Relaxed structures from a DFT study of the reaction Si-H + H2S → Si-SH + H2 of one molecule with one Si-H bond in hydrogenated amorphous silicon carbonitride (SiCN:H) with 39% H (modelled as Si36N22C28H54)

They can include metastable forms, forms that only their symmetry keeps from distorting, and reference structures, such as a clean host or a free molecule. Many lattices were held, and may come from another functional. Learned potentials proposed many of the starting structures, and made any amorphous part.

A cell of the film with the gas or its products, at a minimum along the reaction's path (28 C, 56 H, 22 N, 1 S and 36 Si atoms), relaxed in r2SCAN+rVV10:
143
Lattice="11.5693 0.2679 -0.4327 0.2692 11.4984 0.0281 -0.4302 0.0328 11.6362" pbc="T T T"
Si 4.642 1.422 -0.166
C 7.94 11.184 0.133
Si 8.886 1.095 0.338
H 8.341 3.509 0.311
C 5.413 6.977 0.303
N 5.028 3.071 0.417
H 0.455 3.553 0.615
C 0.248 2.506 0.811
H 11.468 8.556 0.774
H 3.563 9.842 0.759
H 0.675 5.402 0.876
C 8.086 2.702 1.016
Si 3.49 3.763 0.984
Si 3.73 6.877 1.089
H 6.197 6.902 1.064
H 4.85 10.905 1.109
Si 1.831 1.601 1.22
H 11.081 2.789 1.18
C 0.784 8.935 1.164
Si 0.408 10.767 1.227
C 5.115 0.344 1.263
C 10.233 0.395 1.582
Si 6.343 3.175 1.58
Si 7.051 11.127 1.831
H 10.779 1.285 1.923
H 8.65 2.952 1.934
N 1.845 11.513 1.875
H 6.489 4.608 1.955
C 3.44 5.287 1.995
C 2.973 2.493 2.302
H 4.141 8.998 2.32
C 3.541 8.098 2.507
Si 4.382 1.335 2.632
H 4.368 5.154 2.58
Si 1.73 8.521 2.738
H 0.066 6.688 2.936
N 6.361 9.871 2.859
N 7.855 0.463 2.986
N 5.788 2.304 3.001
H 6.956 9.087 3.129
H 9.701 9.871 3.326
Si 9.748 11.359 3.253
C 0.998 6.971 3.435
Si 2.2 5.553 3.467
Si 2.192 11.403 3.55
H 5.711 6.805 3.656
C 3.726 0.155 3.934
Si 2.162 2.726 3.943
N 1.221 4.18 3.947
N 1.547 9.845 3.855
Si 6.942 1.521 4.024
Si 4.389 7.383 4.047
N 1.114 1.331 4.175
H 7.402 3.699 4.285
Si 5.426 10.451 4.257
H 0.755 7.114 4.498
N 7.798 2.846 4.68
H 10.839 5.785 4.699
N 3.426 5.984 4.69
N 10.329 0.315 4.791
H 1.356 9.541 4.797
N 10.573 3.162 4.948
H 5.525 4.461 4.959
C 5.982 0.453 5.195
C 4.843 8.868 5.159
Si 0.06 4.286 5.279
H 9.503 8.751 5.314
Si -0.124 1.389 5.364
Si 4.229 1.12 5.499
C 3.301 2.837 5.477
Si 4.158 4.587 5.524
H 8.688 5.682 5.607
H 3.962 9.17 5.739
Si 9.027 3.206 5.819
H 5.589 8.541 5.9
H 8.368 9.997 5.855
H 6.58 0.284 6.097
C 9.304 9.481 6.105
H 0.86 8.648 6.29
H 1.547 10.3 6.287
Si 10.69 10.723 6.261
C 8.739 4.947 6.418
H 11.042 7.079 6.491
N 1.017 4.288 6.732
N 0.801 1.519 6.837
H 1.584 5.132 6.847
C 0.837 9.625 6.788
Si 1.978 2.843 6.911
N 3.838 0.333 6.972
H 7.782 4.977 6.954
H 9.15 8.934 7.04
H 4.395 10.851 7.005
H 9.522 5.264 7.116
H 11.297 7.407 7.109
N 8.588 2.174 7.202
N 4.211 4.965 7.208
H 2.981 7.627 7.248
H 7.621 2.505 7.329
H 4.448 5.911 7.49
H 5.572 2.872 7.988
H 7.219 11.11 8
C 10.688 11.583 7.954
S 3.448 8.317 8.306
Si 0.393 0.912 8.389
Si 4.423 3.739 8.408
Si 1.69 9.575 8.444
Si 3.357 0.827 8.53
Si 8.868 1.008 8.454
C 2.888 2.671 8.523
N 7.813 11.416 8.767
H 0.376 5.418 8.891
C 2.108 11.317 8.935
H 9.33 8.686 9.221
H 5.638 1.149 9.359
H 10.977 6.863 9.368
Si 10.951 10.432 9.479
N 0.26 2.236 9.568
H 10.703 5.113 9.561
H 4.788 4.397 9.678
N 0.654 8.949 9.71
C 4.727 0.748 9.81
C -0.101 5.619 9.855
H 6.705 9.364 9.891
C 9.452 9.442 10.013
H 5.217 11.187 10.043
H 8.583 2.743 10.122
Si 1.856 2.76 10.095
Si 7.826 10.315 10.145
C 9.062 1.756 10.209
Si 10.863 1.906 10.478
H 3.652 9.534 10.732
Si 1.964 11.327 10.765
H 9.712 8.886 10.92
C 0.102 11.357 11.128
N 2.069 4.128 11.174
H 5.119 6.194 11.22
H 6.417 0.277 11.27
C 2.376 1.435 11.296
Si 1.08 5.558 11.273
Si 1.412 8.572 11.274
H 5.118 7.956 11.405
C 2.799 9.786 11.37
N 2.03 6.981 11.493

A cell of the film after the reaction, with the volatile product taken out (28 C, 54 H, 22 N, 1 S and 36 Si atoms), relaxed in r2SCAN+rVV10:
141
Lattice="11.5693 0.2679 -0.4327 0.2692 11.4984 0.0281 -0.4302 0.0328 11.6362" pbc="T T T"
Si 4.634 1.427 -0.155
C 7.931 11.184 0.144
H 8.324 3.509 0.32
C 5.404 6.974 0.339
Si 8.875 1.096 0.35
N 5.014 3.078 0.43
H 0.461 3.56 0.609
H 0.504 5.429 0.595
C 0.245 2.516 0.818
H 11.456 8.562 0.781
H 3.553 9.86 0.789
C 8.07 2.703 1.027
Si 3.469 3.771 0.986
Si 3.716 6.877 1.117
H 6.187 6.895 1.1
H 4.844 10.91 1.113
Si 1.821 1.603 1.232
H 11.076 2.809 1.186
C 0.771 8.942 1.181
Si 0.398 10.773 1.242
C 5.106 0.348 1.274
C 10.223 0.401 1.596
Si 6.328 3.176 1.595
Si 7.039 11.125 1.841
H 10.765 1.294 1.937
H 8.636 2.954 1.942
N 1.836 11.516 1.888
H 6.476 4.608 1.975
C 3.416 5.285 2.01
C 2.96 2.497 2.312
H 4.122 8.998 2.344
C 3.521 8.101 2.531
Si 4.368 1.335 2.642
H 4.339 5.135 2.6
Si 1.709 8.521 2.756
H 0.06 6.673 2.894
N 6.345 9.867 2.865
N 7.844 0.457 2.998
N 5.775 2.301 3.014
H 6.937 9.079 3.132
H 9.69 9.866 3.331
Si 9.738 11.354 3.265
C 0.971 6.963 3.428
Si 2.179 5.551 3.483
Si 2.174 11.403 3.565
H 5.688 6.802 3.676
C 3.711 0.152 3.943
N 1.519 9.847 3.87
Si 6.929 1.514 4.034
Si 2.145 2.725 3.952
N 1.202 4.178 3.963
Si 4.367 7.382 4.068
N 1.096 1.331 4.185
H 7.388 3.689 4.296
Si 5.411 10.447 4.264
H 0.687 7.094 4.482
N 7.785 2.836 4.691
N 3.403 5.983 4.707
N 10.323 0.297 4.809
H 10.837 5.791 4.753
H 1.227 9.565 4.792
N 10.559 3.156 4.967
H 5.505 4.462 4.95
C 5.97 0.443 5.202
C 4.825 8.869 5.175
Si 0.048 4.281 5.303
H 9.574 8.726 5.297
Si -0.138 1.381 5.38
Si 4.219 1.113 5.509
C 3.291 2.83 5.484
Si 4.144 4.582 5.531
H 8.612 5.658 5.557
H 3.942 9.178 5.749
Si 9.011 3.205 5.83
H 5.569 8.545 5.92
H 8.382 9.84 5.988
H 6.573 0.268 6.1
C 9.375 9.398 6.138
H 1.579 10.18 6.285
Si 10.699 10.703 6.279
C 8.697 4.956 6.394
H 0.814 8.568 6.374
N 1.01 4.263 6.746
N 0.795 1.502 6.847
C 0.833 9.574 6.819
Si 1.973 2.827 6.919
H 7.747 4.979 6.943
H 1.562 5.111 6.891
N 3.836 0.326 6.984
H 9.343 8.792 7.049
H 4.403 10.847 7.019
H 9.481 5.325 7.066
N 8.582 2.177 7.218
N 4.217 4.954 7.215
H 3.027 7.651 7.262
H 7.614 2.506 7.35
H 4.47 5.895 7.5
H 5.56 2.839 7.966
H 7.204 11.118 8.015
C 10.683 11.574 7.967
S 3.46 8.321 8.347
Si 0.388 0.903 8.401
Si 4.426 3.717 8.405
Si 3.353 0.819 8.542
Si 8.863 1.006 8.465
C 2.885 2.66 8.528
Si 1.689 9.565 8.473
H 0.835 6.171 8.764
N 7.807 11.415 8.777
C 2.103 11.312 8.95
H -0.221 4.814 9.204
H 10.928 6.752 9.239
H 9.324 8.691 9.234
H 5.632 1.145 9.373
C 0.182 5.772 9.546
Si 10.947 10.432 9.499
N 0.254 2.232 9.575
H 4.815 4.361 9.675
N 0.653 8.955 9.742
C 4.721 0.747 9.824
H 6.697 9.363 9.902
C 9.445 9.444 10.029
H 8.578 2.744 10.13
Si 1.853 2.758 10.098
H 5.21 11.187 10.064
C 9.056 1.756 10.221
Si 7.818 10.315 10.156
Si 10.857 1.911 10.489
H 3.65 9.54 10.766
Si 1.957 11.331 10.781
H 9.702 8.885 10.934
Si 1.099 5.591 11.143
C 0.095 11.363 11.144
N 2.065 4.141 11.159
H 6.409 0.278 11.281
C 2.368 1.442 11.307
H 5.11 6.193 11.253
Si 1.408 8.584 11.303
H 5.111 7.954 11.443
C 2.794 9.798 11.398
N 2.027 6.994 11.522

A cell of the film after the reaction, with the volatile product taken out (28 C, 54 H, 22 N, 1 S and 36 Si atoms), relaxed in r2SCAN+rVV10:
141
Lattice="11.5693 0.2679 -0.4327 0.2692 11.4984 0.0281 -0.4302 0.0328 11.6362" pbc="T T T"
Si 4.624 1.421 -0.168
H 5.564 7.93 -0.168
C 7.92 11.154 0.135
Si 8.857 1.073 0.336
H 8.31 3.487 0.3
N 5.001 3.072 0.415
C 5.421 6.98 0.357
H 0.442 3.549 0.585
H 0.51 5.47 0.557
C 0.227 2.506 0.8
H 11.444 8.547 0.769
H 3.508 9.894 0.816
C 8.055 2.683 1.01
Si 3.454 3.76 0.968
Si 3.721 6.872 1.11
H 6.19 6.909 1.134
H 4.838 10.901 1.094
Si 1.805 1.594 1.217
H 11.061 2.799 1.17
C 0.761 8.924 1.171
Si 0.386 10.759 1.227
C 5.098 0.339 1.26
C 10.208 0.382 1.581
Si 6.316 3.165 1.581
Si 7.026 11.109 1.834
H 10.749 1.276 1.919
H 8.623 2.935 1.924
N 1.818 11.507 1.875
H 6.469 4.596 1.961
C 3.399 5.277 1.985
C 2.946 2.487 2.296
H 4.105 8.988 2.34
H 11.604 6.937 2.461
C 3.507 8.088 2.525
Si 4.354 1.324 2.628
H 4.316 5.124 2.582
Si 1.694 8.507 2.749
N 6.325 9.854 2.861
N 7.832 0.444 2.988
N 5.761 2.291 3.001
H 6.913 9.063 3.125
H 9.673 9.849 3.316
Si 9.725 11.337 3.254
C 0.953 6.951 3.419
Si 2.16 5.537 3.461
Si 2.159 11.392 3.55
H 5.674 6.803 3.686
C 3.694 0.143 3.93
Si 2.129 2.712 3.936
N 1.181 4.162 3.936
N 1.504 9.837 3.856
Si 6.914 1.502 4.021
Si 4.342 7.369 4.071
N 1.08 1.318 4.168
H 7.353 3.679 4.309
Si 5.388 10.434 4.259
H 0.684 7.077 4.477
N 7.766 2.825 4.683
H 10.808 5.768 4.715
N 3.384 5.96 4.676
N 10.316 0.276 4.794
H 1.245 9.55 4.788
N 10.542 3.133 4.946
H 5.489 4.444 4.982
C 5.954 0.432 5.187
C 4.786 8.862 5.179
Si 0.024 4.263 5.275
H 9.62 8.69 5.27
Si -0.15 1.364 5.364
Si 4.204 1.108 5.494
C 3.271 2.816 5.465
Si 4.113 4.575 5.524
H 8.636 5.646 5.592
H 3.891 9.174 5.736
Si 8.999 3.181 5.82
H 5.519 8.534 5.933
H 8.411 9.777 5.973
H 6.559 0.264 6.086
C 9.412 9.352 6.117
H 1.601 10.197 6.281
Si 10.715 10.679 6.261
C 8.71 4.925 6.413
H 0.868 8.57 6.361
N 0.983 4.253 6.719
N 0.785 1.49 6.831
C 0.861 9.575 6.806
Si 1.956 2.824 6.902
H 1.524 5.107 6.864
N 3.86 0.33 6.986
H 7.765 4.956 6.968
H 9.394 8.738 7.024
H 9.507 5.26 7.087
H 4.573 10.91 7.059
N 8.57 2.141 7.201
N 4.137 4.982 7.194
H 7.606 2.478 7.34
H 4.047 5.962 7.452
H 5.551 2.971 8.035
H 7.227 11.051 7.995
C 10.68 11.55 7.95
S 3.455 8.256 8.309
Si 0.38 0.889 8.386
Si 8.854 0.973 8.449
Si 4.359 3.794 8.42
Si 3.346 0.827 8.535
C 2.863 2.663 8.518
Si 1.708 9.553 8.464
H 0.875 6.204 8.731
N 7.802 11.379 8.766
C 2.102 11.308 8.938
H -0.167 4.822 9.133
H 10.949 6.746 9.183
H 9.324 8.67 9.213
H 5.625 1.161 9.361
C 0.216 5.781 9.496
H 3.232 7.647 9.497
Si 10.951 10.412 9.479
N 0.233 2.218 9.56
H 4.654 4.483 9.693
N 0.671 8.941 9.731
C 4.717 0.752 9.811
H 6.707 9.323 9.897
C 9.454 9.417 10.012
H 5.21 11.19 10.035
Si 1.83 2.748 10.084
H 8.554 2.712 10.11
Si 7.821 10.282 10.15
C 9.038 1.728 10.205
Si 10.838 1.893 10.473
H 3.653 9.557 10.804
Si 1.949 11.327 10.768
H 9.716 8.849 10.911
N 2.048 4.132 11.143
Si 1.108 5.596 11.107
C 0.085 11.348 11.128
H 6.393 0.237 11.265
C 2.355 1.438 11.293
H 5.153 6.199 11.276
Si 1.408 8.588 11.304
C 2.784 9.808 11.418
N 2.066 6.997 11.466

A cell of the film after the gas was taken out (28 C, 54 H, 22 N and 36 Si atoms), relaxed in r2SCAN+rVV10:
140
Lattice="11.5693 0.2679 -0.4327 0.2692 11.4984 0.0281 -0.4302 0.0328 11.6362" pbc="T T T"
C 7.769 11.191 0.087
Si 8.712 1.107 0.287
H 8.173 3.524 0.26
C 5.272 7.02 0.31
N 4.855 3.106 0.366
H 0.295 3.581 0.538
H 0.349 5.49 0.506
H 11.315 8.577 0.693
H 3.458 9.864 0.68
C 0.081 2.537 0.751
Si 3.308 3.796 0.92
C 7.911 2.717 0.964
H 10.915 2.828 1.121
Si 3.571 6.907 1.056
H 6.041 6.96 1.088
C 0.628 8.96 1.101
H 4.68 10.939 1.05
C 4.947 0.374 1.212
Si 1.661 1.627 1.164
Si 0.245 10.79 1.169
C 10.064 0.412 1.528
Si 6.17 3.2 1.531
N 1.412 0.039 1.789
Si 6.873 11.143 1.789
H 10.606 1.307 1.866
H 8.476 2.963 1.883
H 6.322 4.632 1.91
C 3.256 5.312 1.939
C 2.799 2.522 2.245
H 3.957 9.03 2.286
H 11.457 6.974 2.387
H 4.171 5.16 2.538
C 3.361 8.129 2.471
Si 4.206 1.361 2.58
Si 1.548 8.545 2.684
N 6.171 9.892 2.824
N 7.683 0.478 2.938
N 5.614 2.327 2.951
H 6.761 9.102 3.087
Si 9.578 11.372 3.2
H 9.525 9.884 3.267
Si 2.008 5.577 3.404
C 0.802 6.989 3.352
Si 2.011 11.427 3.497
H 5.521 6.848 3.644
N 1.353 9.872 3.796
C 3.545 0.183 3.885
Si 1.98 2.751 3.883
N 1.031 4.202 3.88
Si 6.767 1.538 3.972
Si 4.189 7.414 4.02
N 0.933 1.356 4.113
Si 5.236 10.475 4.222
H 7.207 3.716 4.256
H 0.522 7.117 4.407
N 7.616 2.862 4.636
N 3.226 6.008 4.628
N 10.164 0.317 4.74
H 10.652 5.805 4.652
H 1.072 9.587 4.722
Si 11.44 4.57 4.783
Si 11.268 1.67 4.875
N 10.39 3.171 4.885
H 5.336 4.505 4.956
C 5.804 0.474 5.142
H 9.442 8.729 5.238
C 4.64 8.895 5.15
Si 4.056 1.157 5.444
C 3.119 2.865 5.419
Si 3.952 4.627 5.481
H 8.485 5.686 5.549
H 3.763 9.193 5.744
Si 8.852 3.219 5.768
H 5.405 8.556 5.867
H 8.242 9.853 5.895
H 6.407 0.315 6.044
C 9.231 9.412 6.067
H 1.429 10.228 6.21
Si 10.555 10.72 6.209
H 0.693 8.605 6.301
C 8.569 4.962 6.366
N 0.826 4.294 6.661
C 0.692 9.611 6.745
N 0.63 1.533 6.777
H 1.371 5.146 6.803
N 3.709 0.38 6.934
Si 1.798 2.865 6.851
H 7.63 4.989 6.933
H 9.373 5.294 7.033
H 9.184 8.818 6.986
H 4.407 10.953 6.995
N 8.425 2.187 7.155
N 3.957 5.034 7.159
H 7.465 2.533 7.3
H 4.049 6.01 7.424
H 7.075 11.099 7.943
C 10.529 11.591 7.897
H 5.393 3.003 7.962
Si 0.227 0.931 8.332
H 2.788 8.739 8.292
Si 8.707 1.013 8.399
Si 4.208 3.825 8.369
Si 1.567 9.597 8.393
Si 3.192 0.873 8.483
C 2.708 2.707 8.465
H 11.244 5.117 8.668
H 0.746 6.2 8.681
N 7.651 11.422 8.716
C 1.949 11.357 8.877
H 10.821 6.791 9.119
H 9.175 8.706 9.168
H 5.474 1.204 9.307
C 0.073 5.807 9.45
Si 10.807 10.446 9.423
N 0.081 2.261 9.508
H 4.528 4.503 9.641
N 0.52 8.979 9.663
C 4.566 0.795 9.757
H 6.555 9.37 9.843
Si 1.679 2.786 10.036
C 9.304 9.459 9.962
H 5.062 11.234 9.984
H 8.41 2.75 10.062
Si 7.673 10.325 10.098
C 8.892 1.763 10.156
Si 10.693 1.927 10.423
H 3.478 9.556 10.627
Si 1.806 11.358 10.707
H 9.565 8.897 10.865
N 1.9 4.164 11.098
Si 0.958 5.628 11.065
C -0.057 11.383 11.072
H 6.244 0.278 11.22
C 2.208 1.471 11.24
H 5.01 6.238 11.232
Si 1.27 8.612 11.223
C 2.657 9.822 11.302
Si 4.045 1.49 11.419
N 1.908 7.024 11.429
H 4.974 8.002 11.417

A cell of the film after the reaction, with the volatile product taken out (28 C, 54 H, 22 N, 1 S and 36 Si atoms), relaxed in r2SCAN+rVV10:
141
Lattice="11.2505 -0.0813 -0.3651 -0.0861 11.3931 0.3412 -0.3669 0.3356 11.7494" pbc="T T T"
Si 7.033 0.337 -0.091
H 9.281 2.747 0.013
C 9.565 3.808 0.022
Si 11.019 7.969 0.071
H 3.556 0.704 0.189
H 5.995 1.356 0.221
H 0.208 5.805 0.272
Si 4.069 6.239 0.304
Si 2.599 8.589 0.292
Si 5.484 8.926 0.336
N 9.52 8.571 0.624
H 9.354 9.569 0.57
H 11.121 11.255 0.695
N 1.068 9.177 0.796
Si 8.207 7.451 0.893
N 2.676 7.019 0.99
H 9.665 4.119 1.063
N 0.03 6.418 1.067
N 3.973 9.346 1.13
H 6.091 5.089 1.24
C 6.663 8.28 1.614
C 5.237 5.619 1.677
H 8.771 11.22 1.782
C 7.682 11.278 1.871
H 9.708 6.152 2.008
Si 1.394 6.657 2.098
H 7.584 0.73 2.208
H 4.654 4.874 2.238
N 8.778 6.508 2.248
S -0.109 11.367 2.404
Si 1.031 9.534 2.472
Si 5.802 7.018 2.812
H 9.364 9.317 2.763
Si 7.125 9.728 2.758
H 11.05 4.516 2.949
Si 4.005 9.228 2.905
N 0.583 7.961 3.054
H 2.233 1.032 3.228
N 2.156 5.645 3.237
H 4.267 2.921 3.349
N 2.478 9.842 3.364
H 9.446 4.117 3.546
N 4.274 7.584 3.547
H 5.327 11.255 3.47
H 9.535 1.063 3.601
H 1.792 4.773 3.617
C 8.681 9.17 3.619
C 5.474 10.172 3.591
C 10.512 4.125 3.814
Si 8.648 7.303 3.815
H 10.816 3.086 3.958
N 6.969 6.922 4.121
C 2.026 0.847 4.285
H 5.415 2.011 4.363
C 4.547 2.684 4.384
Si 3.117 6.553 4.394
H 1.017 1.236 4.461
C 9.317 0.593 4.562
H 6.151 4.872 4.574
H 5.487 9.97 4.671
H 8.261 0.776 4.807
Si 0.38 7.963 4.772
Si 9.573 10.142 4.913
Si 1.898 10.446 4.896
H 6.582 6.905 5.06
C 10.095 6.932 5.066
H 9.912 1.101 5.334
Si 3.105 1.93 5.268
Si 5.058 4.229 5.312
N 1.968 7.456 5.346
C 0.153 9.807 5.258
Si 10.595 5.146 5.375
N 2.002 3.223 5.5
N 3.716 5.362 5.524
H 1.084 2.863 5.753
H 8.35 4.505 6.07
Si 2.391 4.579 6.447
C 9.347 4.434 6.529
H 7.981 9.221 6.531
C 9.063 9.435 6.58
C 2.506 9.951 6.581
H 6.489 2.912 6.735
H 9.559 3.367 6.704
N 0.83 5.226 6.664
H 5.103 10.654 6.688
N 3.644 1.315 6.832
Si 9.962 7.788 6.799
Si 2.185 8.054 6.948
C 5.665 3.608 6.977
H 6.852 5.992 7.042
Si 0.697 9.972 7.097
H 0.752 5.912 7.42
Si 3.807 10.959 7.37
H 8.989 0.524 7.551
H 4.328 7.403 7.579
C 0.494 8.203 7.75
Si 4.302 2.643 7.82
H 6.438 8.334 7.925
Si 6.432 4.952 8.039
C 3.101 4.099 8.1
N 9.095 6.977 8.109
Si 9.38 10.514 8.07
Si 9.324 5.235 8.204
C 3.392 7.38 8.158
H 6.473 11.123 8.416
H 2.22 3.752 8.667
C 0.005 10.643 8.705
H 10.618 4.946 8.9
N 6.1 8.538 8.866
H 6.111 1.726 9.02
Si 3.671 5.648 9.032
N 3.884 10.41 9.013
H 8.072 3.379 9.061
C 7.902 4.466 9.085
H 0.329 11.598 9.132
N 5.408 5.771 9.169
C 5.05 1.816 9.286
Si 3.593 8.702 9.509
Si 0.526 8.923 9.475
C 8.496 9.736 9.512
Si 6.684 10.09 9.461
Si 8.932 7.884 9.63
Si 6.003 7.201 9.99
H 5.008 2.512 10.133
N 10.606 8.085 10.132
Si 4.302 11.571 10.248
N 2.054 8.882 10.314
H 2.524 1.64 10.41
H 8.995 10.197 10.371
H 7.689 1.331 10.788
H 1.963 5.338 10.838
C 3.061 5.35 10.787
C 2.913 0.747 10.921
Si 7.821 5.029 10.864
C 7.712 6.943 10.858
H 3.394 4.319 10.98
C 4.589 7.891 10.963
C 5.782 10.672 11.042
H 10.172 4.219 11.28
H 2.006 11.426 11.329
H 6.576 4.516 11.498

A cell of the film with the gas or its products, at a minimum along the reaction's path (28 C, 56 H, 22 N, 1 S and 36 Si atoms), relaxed in r2SCAN+rVV10:
143
Lattice="11.2074 -0.1609 0 -0.1613 11.5685 -0.4409 -0.002 -0.445 11.0987" pbc="T T T"
C 5.533 8.304 -0.253
C 1.071 7.949 -0.134
Si 3.718 2.091 -0.034
H 0.126 8.461 0.108
N 3.317 3.776 0.205
N 8.094 6.771 0.22
N 6.538 10.912 0.234
C 5.612 2.335 0.34
Si 4.642 6.808 0.401
Si 7.417 5.199 0.561
H 6.271 0.254 0.733
N 5.68 5.406 0.7
H 10.07 10.595 0.695
H 1.611 7.742 0.784
N 9.064 10.52 0.812
Si 2.866 10.973 0.836
H 8.483 7.262 1.022
Si 5.802 9.602 1.003
Si 4.848 3.938 1.066
H 5.876 1.76 1.237
N 3.197 1.137 1.316
H 0.646 11.196 1.419
N 4.299 10.183 1.664
H 3.079 8.059 1.831
H 0.388 2.079 1.874
C 3.71 7.18 1.947
N 7.072 9.057 2.032
C 1.433 10.673 1.969
H 1.144 9.619 2.061
H 9.158 4.535 2.229
C 8.063 4.582 2.201
H 3.082 6.315 2.181
H 7.688 3.567 2.395
H 0.581 4.628 2.446
Si 8.575 9.835 2.361
H 6.898 8.225 2.591
H 10.462 10.928 2.606
H 9.525 8.728 2.677
C 4.253 3.569 2.766
H 4.367 7.374 2.793
Si 3.502 1.863 2.927
H 3.513 4.339 3.014
H 7.72 5.218 3.026
H 5.78 1.19 3.314
Si 0.506 2.442 3.312
N 0.609 4.158 3.345
Si 4.493 10.675 3.334
H 5.034 3.615 3.525
H 1.407 7.155 3.67
Si 1.623 11.332 3.722
C 4.826 0.913 3.782
H 5.845 7.406 3.858
N 8.505 10.806 3.91
H 9.453 2.096 3.967
C 2.025 1.671 4.088
H 3.99 6.058 4.146
N 10.337 1.649 4.21
N 3.007 10.46 4.248
Si 10.253 -0.084 4.345
N 5.85 10.038 4.293
H 9.535 5.624 4.531
H 7.21 1.866 4.682
C 1.439 6.762 4.697
Si 0.633 5.064 4.817
N 0.257 11.084 4.828
H 5.224 4.618 4.906
Si 5.788 8.418 4.951
Si 7.154 11.038 5.017
Si 3.24 6.736 5.199
H 0.857 7.465 5.309
H 8.241 8.168 5.313
C 10.081 5.153 5.359
Si 5.038 1.233 5.6
C 6.895 1.319 5.58
H 9.599 4.194 5.578
Si 2.255 2.487 5.827
C 4.087 8.332 5.771
N 1.587 4.107 5.911
C 7.373 7.912 5.937
Si 3.442 10.121 5.88
H 7.37 4.514 6.04
H 7.325 6.817 6.026
H 9.962 5.792 6.236
Si 4.943 4.326 6.328
C 4.069 2.604 6.424
H 9.56 1.868 6.559
N 4.716 -0.137 6.706
C 3.747 5.751 6.812
H 0.215 2.121 6.859
C 6.765 4.109 6.863
C 7.329 10.611 6.911
Si 0.775 -0.172 6.978
C 1.167 1.633 7.111
Si 7.272 2.304 7.116
C 2.095 10.373 7.146
Si 2.123 4.972 7.328
H 1.65 9.385 7.304
Si 4.238 7.45 7.391
H 10.18 9.676 7.438
C 9.02 1.828 7.513
H 1.2 6.117 7.534
Si 7.23 8.818 7.564
C 10.371 10.741 7.642
H 7.026 4.705 7.744
Si 5.888 -0.212 8.002
N 5.713 8.081 8.036
Si 8.872 0.083 8.219
H 9.56 2.44 8.245
Si 4.483 2.239 8.258
C 6.182 1.556 8.45
H 10.658 6.609 8.621
N 2.088 3.926 8.726
H 0.732 8.694 8.733
H 10.818 10.752 8.653
Si 1.611 2.236 8.798
S 10.029 5.437 8.796
N 3.301 8.071 8.767
Si 2.986 10.986 8.752
N 4.692 3.817 8.94
C 4.798 10.549 8.967
H 6.942 6.18 9.185
H 9.147 8.538 9.249
C 3.159 1.281 9.326
H 5.611 4.051 9.3
C 8.072 8.768 9.335
H 7.909 4.015 9.359
Si 4.833 8.741 9.36
H 3.31 6.571 9.637
Si 1.877 8.564 9.67
H 0.492 2.056 9.769
Si 3.329 4.284 9.88
H 9.463 5.83 9.971
C 8.397 0.41 10.056
Si 6.998 1.817 10.128
Si 7.205 7.279 10.144
H 5.18 -0.402 10.281
C 7.9 3.495 10.326
N 2.404 10.131 10.265
N 3.46 5.871 10.366
H 9.302 0.88 10.484
H 8.966 3.281 10.517
H 0.814 6.541 10.512
Si 8.029 10.343 10.523
